Relaxed structures from a DFT study of these cases:
- the reaction MoO2Cl2 → MoO2Cl* + Cl* at a full inhibitor layer of butylphosphonic acid (bound by BuPO3H2 + OH* → PC4H10O3* + H2O; 3.3 per nm²), less one molecule per cell, on amorphous HfO2 with 6.7 OH per nm²
- MoO2Cl2 adsorbed on a full inhibitor layer of butylphosphonic acid (bound by BuPO3H2 + OH* → PC4H10O3* + H2O; 3.3 per nm²), less one molecule per cell, on amorphous HfO2 with 6.7 OH per nm²
- the reaction O-H* + MoO2Cl2 → O-MoO2Cl* + HCl at a full inhibitor layer of butylphosphonic acid (bound by BuPO3H2 + OH* → PC4H10O3* + H2O; 3.3 per nm²) on amorphous HfO2 with 6.7 OH per nm²
- the reaction [C4H9O3P]H* + MoO2Cl2 → [C4H9O3P]MoOCl2(OH)* at a full inhibitor layer of butylphosphonic acid (bound by BuPO3H2 + OH* → PC4H10O3* + H2O; 3.3 per nm²), less one molecule per cell, on amorphous HfO2 with 6.7 OH per nm²
- the reaction O-H* + MoO2Cl2 → O-MoO2Cl* + HCl at a full inhibitor layer of butylphosphonic acid (bound by BuPO3H2 + OH* → PC4H10O3* + H2O; 3.3 per nm²), less one molecule per cell, on amorphous HfO2 with 6.7 OH per nm²
- the reaction [C4H9O3P]H* + MoO2Cl2 → [C4H9O3P]MoO2Cl* + HCl at a full inhibitor layer of butylphosphonic acid (bound by BuPO3H2 + OH* → PC4H10O3* + H2O; 3.3 per nm²) on amorphous HfO2 with 6.7 OH per nm²
- the reaction MoO2Cl2 → MoO2Cl* + Cl* at a full inhibitor layer of butylphosphonic acid (bound by BuPO3H2 + OH* → PC4H10O3* + H2O; 3.3 per nm²) on amorphous HfO2 with 6.7 OH per nm²
- MoO2Cl2 adsorbed on a full inhibitor layer of butylphosphonic acid (bound by BuPO3H2 + OH* → PC4H10O3* + H2O; 3.3 per nm²) on amorphous HfO2 with 6.7 OH per nm²

They can include metastable forms and reference structures, such as a clean host or a free molecule. Learned potentials proposed many of the starting structures, and made any amorphous part.

A slab (C16H50Hf28O71P4), relaxed in r2SCAN+rVV10 with the first 49 atoms held:
169
Lattice="11.0452 0 0 -0.3012 10.8186 0 0 0 32.5" pbc="T T F"
H 3.936 6.808 6
O 4.147 7.473 6.655
H 0.503 1.544 7.021
H 2.618 3.776 7.005
O 1.034 0.885 7.479
O 1.971 3.436 7.627
H 6.892 8.544 7.691
O 1.544 9.102 7.869
O 9.528 8.735 8.066
Hf 3.057 7.979 8.209
H 4.377 10.627 8.22
O 2.018 6.307 8.3
O 4.565 9.685 8.312
O 6.901 8.257 8.61
Hf -0.088 9.996 8.559
O 10.165 4.413 8.75
Hf 2.333 1.742 8.914
O 4.261 1.958 8.916
Hf 1.026 4.792 8.981
H 6.879 6.044 8.958
O 9.872 0.572 9.287
O 6.962 5.309 9.578
O 7.571 2.533 9.751
Hf 8.725 8.243 9.782
O 1.72 0.124 9.932
Hf 5.617 9.168 10.042
O 1.548 3.061 10.13
Hf 8.717 4.309 10.109
O 3.958 7.954 10.117
Hf 5.618 2.347 10.356
O 9.403 6.454 10.389
O 10.53 9.066 10.431
O 5.564 0.263 10.567
Hf 8.797 1.012 10.78
O 7.66 9.826 10.836
O 0.983 5.385 10.872
O 5.046 4.194 10.951
O 6.887 7.56 10.973
O 9.74 2.813 11.216
Hf 6.206 5.764 11.69
O 1.466 8.172 11.661
Hf 0.733 10.249 11.7
Hf -0.152 6.857 11.828
Hf 0.517 3.438 11.92
O 7.726 4.499 11.956
O 4.279 2.079 12.061
O 6.846 1.814 12.203
Hf 3.387 7.977 12.179
O 5.192 9.052 12.168
O 9.949 0.154 12.261
O 0.98 1.456 12.315
O 4.204 6.095 12.371
O 10.352 5.021 12.642
O 2.818 10.148 12.573
Hf 5.155 0.304 12.672
Hf 7.389 8.698 12.737
Hf 4.016 4.008 12.765
O 9.406 8.087 12.756
O 2.129 3.756 13.191
O 6.764 6.863 13.403
O 6.682 10.455 13.509
Hf 7.44 3.083 13.655
O 0.442 9.879 13.689
O 0.4 6.871 13.915
Hf 10.813 1.049 13.96
O 5.612 4.064 13.979
O 8.865 1.733 14.219
O -0.019 3.109 14.235
O 3.101 8.047 14.238
O 8.225 4.805 14.533
O 4.4 0.272 14.567
Hf 10.23 5.081 14.669
Hf 10.17 8.548 14.715
Hf 2.253 10.085 14.713
O 7.949 8.747 14.808
O 1.621 1.113 15.038
O 3.264 5.094 15.039
H 4.767 7.002 15
Hf 7.934 0.134 15.151
O 6.579 1.799 15.166
Hf 1.859 3.312 15.265
Hf 7.439 6.632 15.323
Hf 1.935 6.814 15.393
O 9.666 10.512 15.404
O 9.498 6.804 15.606
O 3.766 2.723 15.744
O 5.339 6.58 15.659
O 0.897 5.089 15.774
O 0.956 8.619 15.785
Hf 4.945 4.491 16.073
Hf 4.991 1.17 16.327
H 10.136 0.871 16.715
O 9.622 4.064 16.676
O 6.9 5.095 16.691
O 3.235 10.144 16.691
O 6.307 10.551 16.722
H 7.525 4.363 16.797
H 6.268 9.636 17.038
O 0.784 2.826 17.104
O 9.63 1.568 17.196
O 7.433 7.751 17.238
O 2.581 6.974 17.33
O 5.742 2.865 17.361
P 10.352 2.977 17.446
H 9.221 5.704 17.744
H 1.316 0.894 17.892
O 4.07 4.996 17.861
H 0.771 9.962 17.868
H 5.365 2.949 18.244
P 2.991 10.513 18.186
O 4.149 0.958 18.325
P 3.444 6.293 18.394
C 1.246 10.783 18.421
O 9.159 6.303 18.516
P 7.971 7.335 18.586
H 8.008 3.885 18.887
O 4.517 7.266 18.895
H 9.631 8.973 18.898
H 3.948 8.554 19.008
H 8.168 2.178 19.232
C 10.05 3.24 19.193
H 5.912 6.913 19.241
O 3.401 9.433 19.199
H 8.012 9.591 19.198
H 1.578 5.217 19.379
C 8.688 8.756 19.413
C 8.551 3.166 19.507
H 10.45 4.224 19.46
O 6.89 6.724 19.514
H 10.608 2.488 19.758
C 2.391 5.84 19.768
C 1.067 0.008 19.869
H 11.031 0.2 19.859
H 1.945 6.77 20.139
H 1.715 2.031 20.249
H 0.898 9.841 20.327
H 3.577 4.19 20.488
H 6.235 4.214 20.583
C 1.75 1.053 20.744
H 2.812 0.808 20.845
H -0.205 7.706 20.846
H 6.279 2.479 20.929
C 3.162 5.126 20.877
C 8.893 8.618 20.923
C 8.22 3.455 20.965
H 9.529 6.56 20.973
C 6.714 3.447 21.197
H 8.631 4.431 21.243
H 4.018 5.743 21.176
C 9.877 7.53 21.338
H 9.244 9.582 21.307
H 7.924 8.428 21.395
H 8.71 2.715 21.61
H 1.464 4.189 21.806
H 0.049 1.419 22.041
C 1.1 1.125 22.119
C 2.304 4.831 22.1
H 6.462 3.649 22.24
H 1.862 5.767 22.463
H 1.131 0.148 22.608
H 1.598 1.842 22.772
C 10.057 7.474 22.848
H 3.576 3.252 22.865
H 10.748 6.681 23.14
C 3.103 4.173 23.216
H 10.446 8.419 23.237
H 9.103 7.28 23.343
H 3.897 4.835 23.569
H 2.471 3.925 24.072

A slab (C16Cl2H50Hf28MoO73P4), relaxed in r2SCAN+rVV10 with the first 49 atoms held:
174
Lattice="11.0452 0 0 -0.3012 10.8186 0 0 0 32.5" pbc="T T F"
H 3.936 6.808 6
O 4.147 7.473 6.655
H 0.503 1.544 7.021
H 2.618 3.776 7.005
O 1.034 0.885 7.479
O 1.971 3.436 7.627
H 6.892 8.544 7.691
O 1.544 9.102 7.869
O 9.528 8.735 8.066
Hf 3.057 7.979 8.209
H 4.377 10.627 8.22
O 2.018 6.307 8.3
O 4.565 9.685 8.312
O 6.901 8.257 8.61
Hf -0.088 9.996 8.559
O 10.165 4.413 8.75
Hf 2.333 1.742 8.914
O 4.261 1.958 8.916
Hf 1.026 4.792 8.981
H 6.879 6.044 8.958
O 9.872 0.572 9.287
O 6.962 5.309 9.578
O 7.571 2.533 9.751
Hf 8.725 8.243 9.782
O 1.72 0.124 9.932
Hf 5.617 9.168 10.042
O 1.548 3.061 10.13
Hf 8.717 4.309 10.109
O 3.958 7.954 10.117
Hf 5.618 2.347 10.356
O 9.403 6.454 10.389
O 10.53 9.066 10.431
O 5.564 0.263 10.567
Hf 8.797 1.012 10.78
O 7.66 9.826 10.836
O 0.983 5.385 10.872
O 5.046 4.194 10.951
O 6.887 7.56 10.973
O 9.74 2.813 11.216
Hf 6.206 5.764 11.69
O 1.466 8.172 11.661
Hf 0.733 10.249 11.7
Hf -0.152 6.857 11.828
Hf 0.517 3.438 11.92
O 7.726 4.499 11.956
O 4.279 2.079 12.061
O 6.846 1.814 12.203
Hf 3.387 7.977 12.179
O 5.192 9.052 12.168
O 9.947 0.152 12.258
O 0.981 1.453 12.309
O 4.202 6.093 12.373
O 10.355 5.022 12.644
O 2.818 10.148 12.569
Hf 5.164 0.307 12.673
Hf 7.388 8.7 12.737
Hf 4.015 4.005 12.762
O 9.403 8.075 12.76
O 2.131 3.763 13.191
O 6.741 6.875 13.402
O 6.688 10.455 13.516
Hf 7.435 3.087 13.662
O 0.439 9.87 13.686
O 0.385 6.871 13.932
Hf 10.811 1.051 13.953
O 5.604 4.06 13.984
O 8.864 1.741 14.219
O -0.012 3.114 14.211
O 3.088 8.04 14.238
O 8.21 4.854 14.497
O 4.402 0.279 14.558
Hf 10.217 5.061 14.678
Hf 10.172 8.542 14.712
Hf 2.253 10.094 14.696
O 7.959 8.733 14.805
O 1.615 1.118 15.018
H 4.753 6.979 14.985
O 3.252 5.087 15.066
Hf 7.936 0.144 15.159
O 6.574 1.8 15.168
Hf 1.854 3.316 15.27
Hf 7.411 6.64 15.32
Hf 1.933 6.82 15.415
O 9.667 10.501 15.383
O 5.325 6.568 15.65
O 9.501 6.801 15.688
O 3.755 2.712 15.757
O 0.884 5.101 15.796
O 0.951 8.613 15.798
Hf 4.945 4.474 16.079
Hf 4.982 1.157 16.341
O 9.583 3.949 16.534
O 3.181 10.206 16.65
H 10.165 0.815 16.708
O 6.888 5.1 16.681
O 6.296 10.548 16.712
H 7.559 4.422 16.852
O 0.763 2.823 17.084
H 6.293 9.64 17.054
O 9.643 1.496 17.191
O 7.33 7.815 17.224
H 9.536 6.565 17.331
O 5.722 2.851 17.37
P 10.316 2.943 17.394
O 2.646 6.99 17.356
H 0.704 10.046 17.755
H 1.28 0.969 17.893
O 4.093 4.994 17.877
P 2.915 10.521 18.154
H 5.393 2.945 18.272
O 9.28 6.566 18.299
C 1.478 0.006 18.368
O 4.145 0.901 18.357
P 3.353 6.201 18.452
P 7.997 7.438 18.528
H 7.985 2.414 18.786
H 9.342 9.309 18.843
H 8.015 4.152 19.02
O 3.265 9.314 19.026
C 9.964 3.24 19.12
H 1.37 5.109 19.129
O 4.399 7.064 19.225
H 6.12 6.609 19.262
H 7.664 9.624 19.279
C 8.449 3.212 19.373
H 10.389 4.203 19.416
C 8.486 8.913 19.404
O 7.084 6.569 19.454
H 10.472 2.459 19.695
C 2.192 5.593 19.664
H 10.924 0.118 19.771
C 0.662 10.776 19.804
H 3.069 3.68 20.142
H 1.764 6.456 20.19
H 0.809 9.773 20.213
H 1.497 1.977 20.337
H 10.728 7.872 20.416
H 6.084 2.228 20.468
O 5.59 9.724 20.481
C 2.898 4.641 20.639
Mo 4.308 8.639 20.577
H 6.152 3.991 20.674
H 9.174 5.915 20.728
C 1.576 0.969 20.762
C 8.075 3.011 20.837
H 2.647 0.772 20.878
H 3.888 5.039 20.877
C 8.823 8.78 20.895
C 6.563 3.04 21.026
H 8.476 2.052 21.185
C 10.008 7.867 21.243
H 9.029 9.793 21.25
H 7.929 8.448 21.43
H 8.543 3.787 21.451
C 9.623 6.431 21.576
O 3.175 9.251 21.689
H 1.21 3.906 21.772
H 10.499 5.861 21.891
H 10.87 1.152 22.027
C 2.152 4.439 21.951
Cl 5.19 7.074 22.043
C 0.887 0.902 22.118
H 6.283 2.927 22.074
H 10.53 8.291 22.104
H 1.883 5.416 22.365
H 8.899 6.407 22.395
H 0.654 10.712 22.534
H 3.34 2.726 22.565
H 1.329 1.588 22.839
C 3.011 3.69 22.96
H 2.294 8.517 23.085
H 3.905 4.272 23.198
H 2.475 3.509 23.892
Cl 1.659 7.879 24.024

A slab (C16ClH49Hf28MoO73P4), relaxed in r2SCAN+rVV10 with the first 49 atoms held:
172
Lattice="11.0452 0 0 -0.3012 10.8186 0 0 0 32.5" pbc="T T F"
H 3.936 6.808 6
O 4.147 7.473 6.655
H 0.503 1.544 7.021
H 2.618 3.776 7.005
O 1.034 0.885 7.479
O 1.971 3.436 7.627
H 6.892 8.544 7.691
O 1.544 9.102 7.869
O 9.528 8.735 8.066
Hf 3.057 7.979 8.209
H 4.377 10.627 8.22
O 2.018 6.307 8.3
O 4.565 9.685 8.312
O 6.901 8.257 8.61
Hf -0.088 9.996 8.559
O 10.165 4.413 8.75
Hf 2.333 1.742 8.914
O 4.261 1.958 8.916
Hf 1.026 4.792 8.981
H 6.879 6.044 8.958
O 9.872 0.572 9.287
O 6.962 5.309 9.578
O 7.571 2.533 9.751
Hf 8.725 8.243 9.782
O 1.72 0.124 9.932
Hf 5.617 9.168 10.042
O 1.548 3.061 10.13
Hf 8.717 4.309 10.109
O 3.958 7.954 10.117
Hf 5.618 2.347 10.356
O 9.403 6.454 10.389
O 10.53 9.066 10.431
O 5.564 0.263 10.567
Hf 8.797 1.012 10.78
O 7.66 9.826 10.836
O 0.983 5.385 10.872
O 5.046 4.194 10.951
O 6.887 7.56 10.973
O 9.74 2.813 11.216
Hf 6.206 5.764 11.69
O 1.466 8.172 11.661
Hf 0.733 10.249 11.7
Hf -0.152 6.857 11.828
Hf 0.517 3.438 11.92
O 7.726 4.499 11.956
O 4.279 2.079 12.061
O 6.846 1.814 12.203
Hf 3.387 7.977 12.179
O 5.192 9.052 12.168
O 9.947 0.152 12.258
O 0.981 1.453 12.309
O 4.202 6.093 12.373
O 10.356 5.023 12.645
O 2.818 10.147 12.569
Hf 5.164 0.307 12.672
Hf 7.389 8.7 12.737
Hf 4.015 4.005 12.761
O 9.403 8.075 12.761
O 2.131 3.763 13.191
O 6.741 6.875 13.401
O 6.688 10.455 13.515
Hf 7.436 3.087 13.661
O 0.439 9.87 13.687
O 0.384 6.871 13.935
Hf 10.812 1.052 13.953
O 5.605 4.062 13.981
O 8.865 1.741 14.219
O -0.011 3.115 14.212
O 3.087 8.039 14.238
O 8.211 4.855 14.496
O 4.403 0.279 14.556
Hf 10.218 5.063 14.68
Hf 10.173 8.542 14.713
Hf 2.253 10.094 14.697
O 7.959 8.733 14.805
O 1.615 1.118 15.017
H 4.752 6.976 14.98
O 3.252 5.088 15.065
Hf 7.936 0.145 15.158
O 6.574 1.8 15.165
Hf 1.855 3.316 15.269
Hf 7.41 6.641 15.318
Hf 1.933 6.82 15.418
O 9.667 10.501 15.383
O 5.324 6.566 15.646
O 9.499 6.803 15.693
O 3.757 2.713 15.753
O 0.885 5.101 15.797
O 0.952 8.613 15.799
Hf 4.946 4.473 16.076
Hf 4.981 1.157 16.34
O 9.585 3.947 16.536
O 3.186 10.207 16.648
H 10.165 0.814 16.704
O 6.889 5.1 16.678
O 6.296 10.549 16.71
H 7.559 4.421 16.85
H 6.291 9.638 17.046
O 0.767 2.822 17.084
O 9.647 1.494 17.193
O 7.313 7.82 17.225
H 9.521 6.581 17.335
O 5.725 2.851 17.368
P 10.32 2.941 17.394
O 2.643 6.984 17.362
H 0.714 10.032 17.758
H 1.281 0.956 17.898
O 4.095 4.99 17.874
P 2.924 10.517 18.156
H 5.39 2.944 18.268
O 9.265 6.584 18.304
O 4.144 0.908 18.352
C 1.184 10.812 18.372
P 3.354 6.194 18.455
P 7.964 7.428 18.532
H 7.991 2.411 18.781
H 9.217 9.362 18.864
H 8.016 4.144 19.043
O 3.291 9.315 19.02
C 9.969 3.238 19.121
H 1.375 5.084 19.13
O 4.393 7.053 19.237
H 6.087 6.601 19.277
C 8.455 3.201 19.379
H 10.389 4.204 19.413
O 7.059 6.526 19.43
C 8.411 8.896 19.445
H 7.546 9.566 19.385
H 10.484 2.459 19.694
C 2.195 5.574 19.664
H 10.933 0.098 19.778
C 0.672 10.759 19.808
H 3.067 3.659 20.142
H 1.763 6.434 20.192
H 0.826 9.756 20.217
H 1.51 1.96 20.333
H 10.685 7.813 20.287
H 6.094 2.204 20.469
C 2.914 4.625 20.633
Mo 4.24 8.606 20.627
H 6.169 3.961 20.719
O 5.441 9.789 20.67
C 1.587 0.955 20.763
C 8.09 2.973 20.841
H 3.911 5.018 20.848
H 9.089 5.894 20.751
H 2.658 0.755 20.88
C 8.822 8.724 20.914
C 6.58 3 21.042
H 8.492 2.006 21.167
C 10.036 7.815 21.17
H 9.029 9.728 21.291
H 8.565 3.735 21.468
C 9.665 6.382 21.536
H 7.959 8.359 21.479
H 10.558 5.78 21.719
O 2.997 9.061 21.673
H 1.241 3.922 21.808
H 10.879 1.136 22.024
C 2.197 4.436 21.963
H 10.631 8.243 21.982
C 0.897 0.896 22.119
H 6.308 2.86 22.09
Cl 5.218 7.044 22.054
H 1.957 5.42 22.382
H 9.057 6.363 22.444
H 3.366 2.699 22.538
H 0.677 10.711 22.542
H 1.334 1.593 22.833
C 3.068 3.668 22.947
H 3.98 4.23 23.16
H 2.553 3.491 23.893

A slab (C12Cl2H41Hf28MoO71P3), relaxed in r2SCAN+rVV10 with the first 49 atoms held:
158
Lattice="11.0452 0 0 -0.3012 10.8186 0 0 0 32.5" pbc="T T F"
H 3.936 6.808 6
O 4.147 7.473 6.655
H 0.503 1.544 7.021
H 2.618 3.776 7.005
O 1.034 0.885 7.479
O 1.971 3.436 7.627
H 6.892 8.544 7.691
O 1.544 9.102 7.869
O 9.528 8.735 8.066
Hf 3.057 7.979 8.209
H 4.377 10.627 8.22
O 2.018 6.307 8.3
O 4.565 9.685 8.312
O 6.901 8.257 8.61
Hf -0.088 9.996 8.559
O 10.165 4.413 8.75
Hf 2.333 1.742 8.914
O 4.261 1.958 8.916
Hf 1.026 4.792 8.981
H 6.879 6.044 8.958
O 9.872 0.572 9.287
O 6.962 5.309 9.578
O 7.571 2.533 9.751
Hf 8.725 8.243 9.782
O 1.72 0.124 9.932
Hf 5.617 9.168 10.042
O 1.548 3.061 10.13
Hf 8.717 4.309 10.109
O 3.958 7.954 10.117
Hf 5.618 2.347 10.356
O 9.403 6.454 10.389
O 10.53 9.066 10.431
O 5.564 0.263 10.567
Hf 8.797 1.012 10.78
O 7.66 9.826 10.836
O 0.983 5.385 10.872
O 5.046 4.194 10.951
O 6.887 7.56 10.973
O 9.74 2.813 11.216
Hf 6.206 5.764 11.69
O 1.466 8.172 11.661
Hf 0.733 10.249 11.7
Hf -0.152 6.857 11.828
Hf 0.517 3.438 11.92
O 7.726 4.499 11.956
O 4.279 2.079 12.061
O 6.846 1.814 12.203
Hf 3.387 7.977 12.179
O 5.192 9.052 12.168
O 9.937 0.162 12.269
O 0.974 1.45 12.307
O 4.207 6.093 12.376
O 10.351 5.028 12.637
O 2.824 10.144 12.574
Hf 5.148 0.297 12.659
Hf 7.387 8.699 12.736
Hf 4.023 4.009 12.761
O 9.399 8.085 12.767
O 2.144 3.766 13.188
O 6.751 6.862 13.392
O 6.685 10.462 13.502
Hf 7.44 3.089 13.652
O 0.444 9.874 13.687
O 0.394 6.863 13.924
Hf 10.809 1.051 13.977
O 5.605 4.047 13.996
O 8.858 1.751 14.243
O -0.002 3.12 14.187
O 3.111 8.036 14.237
O 8.227 4.843 14.472
O 4.407 0.265 14.566
Hf 10.233 5.078 14.675
Hf 10.162 8.55 14.721
Hf 2.238 10.082 14.723
O 7.921 8.717 14.824
O 1.657 1.121 14.986
H 4.784 6.999 15.009
Hf 7.946 0.119 15.144
O 3.27 5.085 15.072
O 6.59 1.824 15.228
Hf 1.858 3.299 15.263
Hf 7.446 6.608 15.289
O 9.639 10.494 15.348
Hf 1.939 6.812 15.386
O 9.482 6.815 15.649
O 5.361 6.57 15.659
O 3.771 2.727 15.837
O 0.896 5.086 15.799
O 0.965 8.617 15.771
Hf 4.939 4.488 16.107
Hf 4.984 1.142 16.295
O 9.571 3.933 16.492
O 6.94 5.025 16.648
H 7.72 4.442 16.679
O 3.186 10.227 16.716
O 6.278 10.529 16.659
O 0.74 2.741 16.986
H 6.311 9.681 17.122
O 2.662 7.072 17.289
O 7.194 7.742 17.314
O 5.608 2.884 17.541
P 10.421 3.173 17.499
H 6.555 2.994 17.681
H 1.15 0.494 17.825
H 6.368 7.475 17.797
O 9.691 1.808 17.863
O 4.187 5.169 17.88
H 7.929 7.68 17.937
H 0.768 8.749 18.087
O 4.226 0.931 18.337
P 3.633 6.513 18.327
H 9.67 10.068 18.287
P 3.018 10.461 18.262
H 8.887 1.85 18.422
O 4.856 7.478 18.522
H 8.815 5.36 18.594
H 0.233 4.953 18.717
C 1.302 10.76 18.654
H 4.429 8.415 18.82
C 0.585 9.427 18.923
C 10.562 4.166 18.981
H 9.707 8.558 19.203
O 3.57 9.407 19.163
C 10.128 9.572 19.15
Cl 7.125 1.133 19.417
C 9.24 4.793 19.429
H 1.579 0.596 19.529
Cl 2.836 3.083 19.683
H 8.504 4.017 19.679
H -0.025 3.565 19.772
H 2.054 5.611 19.808
H 1.029 8.976 19.814
Mo 5.024 2.295 19.859
C 2.789 6.414 19.891
H 2.247 7.356 19.993
H 7.745 7.043 20.19
O 5.798 3.728 20.306
H 10.4 0.541 20.384
H 10.191 6.457 20.401
C 9.786 10.314 20.434
C 9.413 5.717 20.63
H 8.715 10.307 20.633
H 4.396 5.358 20.878
C 8.116 6.418 21.01
C 3.711 6.182 21.087
H 7.331 5.695 21.237
H 4.329 7.072 21.24
O 4.81 1.425 21.275
H 10.293 9.857 21.288
H 9.786 5.139 21.482
H 8.249 7.068 21.876
H 2.29 5.002 22.175
C 2.927 5.874 22.356
H 2.257 6.71 22.584
H 4.504 4.754 23.327
C 3.847 5.601 23.538
H 4.478 6.466 23.751
H 3.281 5.368 24.442

A slab (C12Cl2H41Hf28MoO71P3), relaxed in r2SCAN+rVV10 with the first 49 atoms held:
158
Lattice="11.0452 0 0 -0.3012 10.8186 0 0 0 32.5" pbc="T T F"
H 3.936 6.808 6
O 4.147 7.473 6.655
H 0.503 1.544 7.021
H 2.618 3.776 7.005
O 1.034 0.885 7.479
O 1.971 3.436 7.627
H 6.892 8.544 7.691
O 1.544 9.102 7.869
O 9.528 8.735 8.066
Hf 3.057 7.979 8.209
H 4.377 10.627 8.22
O 2.018 6.307 8.3
O 4.565 9.685 8.312
O 6.901 8.257 8.61
Hf -0.088 9.996 8.559
O 10.165 4.413 8.75
Hf 2.333 1.742 8.914
O 4.261 1.958 8.916
Hf 1.026 4.792 8.981
H 6.879 6.044 8.958
O 9.872 0.572 9.287
O 6.962 5.309 9.578
O 7.571 2.533 9.751
Hf 8.725 8.243 9.782
O 1.72 0.124 9.932
Hf 5.617 9.168 10.042
O 1.548 3.061 10.13
Hf 8.717 4.309 10.109
O 3.958 7.954 10.117
Hf 5.618 2.347 10.356
O 9.403 6.454 10.389
O 10.53 9.066 10.431
O 5.564 0.263 10.567
Hf 8.797 1.012 10.78
O 7.66 9.826 10.836
O 0.983 5.385 10.872
O 5.046 4.194 10.951
O 6.887 7.56 10.973
O 9.74 2.813 11.216
Hf 6.206 5.764 11.69
O 1.466 8.172 11.661
Hf 0.733 10.249 11.7
Hf -0.152 6.857 11.828
Hf 0.517 3.438 11.92
O 7.726 4.499 11.956
O 4.279 2.079 12.061
O 6.846 1.814 12.203
Hf 3.387 7.977 12.179
O 5.192 9.052 12.168
O 9.933 0.157 12.271
O 0.974 1.451 12.304
O 4.202 6.097 12.36
O 2.812 10.148 12.57
Hf 5.159 0.304 12.676
O 10.358 5.028 12.656
Hf 7.394 8.702 12.738
Hf 4.02 4.011 12.758
O 9.403 8.084 12.77
O 2.133 3.776 13.171
O 6.767 6.868 13.399
O 6.688 10.452 13.515
Hf 7.452 3.084 13.643
O 0.431 9.875 13.689
O 5.639 4.12 13.945
O 0.391 6.873 13.932
Hf 10.811 1.047 13.958
O 8.868 1.739 14.248
O -0.008 3.109 14.195
O 3.103 8.043 14.237
O 8.23 4.828 14.516
O 4.408 0.217 14.574
Hf 10.231 5.073 14.698
Hf 10.168 8.552 14.729
Hf 2.242 10.075 14.72
O 7.949 8.744 14.833
O 1.643 1.109 14.995
O 3.273 5.133 15.02
H 4.782 7.055 15.017
O 6.541 1.812 15.089
Hf 7.926 0.142 15.165
Hf 1.864 3.301 15.232
Hf 7.458 6.622 15.302
Hf 1.932 6.809 15.377
O 9.658 10.521 15.417
O 3.799 2.754 15.623
O 5.355 6.616 15.665
O 9.491 6.819 15.654
O 0.913 5.075 15.781
O 0.963 8.62 15.782
Hf 4.966 4.505 16.01
Hf 4.971 1.201 16.286
O 9.643 3.956 16.577
O 6.895 5.12 16.676
O 3.168 10.176 16.724
O 6.31 10.685 16.749
H 10.094 0.839 16.78
H 7.546 4.423 16.846
O 0.818 2.734 17.007
O 9.645 1.537 17.314
O 5.736 2.903 17.306
O 2.575 6.994 17.34
O 7.219 7.752 17.331
P 10.405 2.946 17.406
H 6.383 10.076 17.499
O 4.076 4.999 17.821
H 6.399 7.447 17.775
H 1.08 0.408 17.854
H 7.929 7.62 17.971
O 4.058 1.115 18.246
H 5.357 2.967 18.19
H 0.742 8.718 18.184
P 3.003 10.601 18.21
P 3.5 6.309 18.333
H 8.867 5.589 18.577
O 4.729 7.263 18.622
H 9.651 9.985 18.669
C 1.29 10.735 18.688
H 4.403 8.202 18.755
C 0.652 9.387 19.043
H 8.149 3.21 19.07
C 10.322 3.341 19.147
O 3.688 9.565 19.134
H -0.015 4.157 19.318
H 6.534 5.208 19.381
H 1.575 0.607 19.536
C 10.234 9.507 19.467
C 8.924 3.729 19.649
C 8.687 5.236 19.601
H 1.7 5.508 19.583
H 9.832 8.492 19.583
H 10.718 2.467 19.67
Cl 6.441 9.946 19.848
C 2.641 5.996 19.858
H 1.22 8.94 19.866
C 7.287 5.61 20.063
H 7.141 6.692 20.119
H 9.436 5.726 20.235
H 2.39 6.963 20.304
H 3.716 4.192 20.35
H 10.662 0.487 20.688
H 8.807 3.385 20.68
C 3.441 5.135 20.836
C 10.04 10.265 20.774
H 7.089 5.208 21.06
H 4.374 5.648 21.09
Mo 4.395 9.998 21.108
H 8.994 10.271 21.079
O 3.494 0.364 21.208
O 3.767 8.529 21.642
H 10.628 9.811 21.575
H 1.704 4.373 21.845
C 2.661 4.838 22.111
H 3.648 2.963 22.576
H 2.422 5.781 22.612
Cl 5.679 10.628 22.897
C 3.433 3.922 23.051
H 4.385 4.374 23.339
H 2.871 3.724 23.965
